Relaxed point defects in Ba2AuI3 (P21/m)

Each is one defect in a periodic cell, named by the atoms that it adds and removes. Nearby atoms may have rearranged, and its site needn't be the most stable one. Unless it was free, the lattice is the bulk crystal's, which may come from another functional.

One I vacancy (Au12Ba24I35), relaxed in r2SCAN+rVV10:
71
Lattice="8.5782 0 -10.0518 8.5782 14.5526 -10.0518 18.1432 0 0.9814" pbc="T T T"
I 17.003 13.309 -18.246
I 25.963 13.452 -17.777
Ba 15.143 10.885 -16.361
I 21.595 13.441 -16.311
Ba 24.242 10.933 -15.85
I 30.572 13.33 -15.739
Au 18.208 10.911 -15.114
Au 16.644 13.299 -14.659
Au 16.634 8.489 -14.618
Au 27.248 10.94 -14.558
Au 25.684 8.489 -14.093
Au 25.733 13.325 -14.062
I 13.248 6.08 -13.41
Ba 19.658 8.489 -13.352
I 13.248 10.898 -13.41
Ba 19.658 13.325 -13.336
I 22.364 6.049 -12.917
I 22.364 10.929 -12.917
Ba 28.666 8.489 -12.823
Ba 28.747 13.352 -12.75
Ba 15.227 3.75 -11.666
Ba 15.227 13.228 -11.666
Ba 15.184 8.489 -11.566
I 17.806 6.086 -11.458
I 17.806 10.892 -11.458
Ba 24.244 3.643 -11.007
Ba 24.264 8.489 -11.032
Ba 24.244 13.335 -11.007
I 26.905 6.019 -10.883
I 26.905 10.959 -10.883
I 11.727 8.489 -10.527
I 11.922 3.397 -10.38
I 11.922 13.581 -10.38
I 20.731 3.601 -10.01
I 20.773 8.489 -10.029
I 20.731 13.377 -10.01
I 14.546 6.084 -9.127
I 14.546 10.894 -9.127
I 23.568 1.213 -8.593
I 23.557 6.07 -8.615
I 23.557 10.908 -8.615
I 8.425 3.669 -8.194
I 8.482 8.489 -8.161
Ba 11.079 6.035 -8.137
Ba 11.079 10.943 -8.137
Ba 10.864 1.213 -7.871
I 17.385 3.526 -7.726
Ba 20.087 6.038 -7.609
I 17.534 8.489 -7.616
Ba 20.087 10.94 -7.609
Ba 20.114 1.213 -7.528
Ba 6.574 1.213 -6.306
I 13.017 3.537 -6.259
Ba 6.565 6.093 -6.31
I 12.95 8.489 -6.24
Ba 15.664 6.045 -5.798
I 21.994 3.648 -5.687
I 21.954 8.489 -5.727
Ba 15.73 1.213 -5.632
Au 9.63 6.068 -5.062
Au 9.528 1.213 -4.882
Au 8.066 3.679 -4.607
Au 18.744 1.213 -4.456
Au 18.67 6.038 -4.506
Au 17.155 3.653 -4.01
I 4.785 1.213 -3.35
Ba 11.08 3.653 -3.284
I 13.765 1.213 -2.801
Ba 20.169 3.626 -2.698
I 9.02 1.213 -1.358
I 18.27 1.213 -0.88
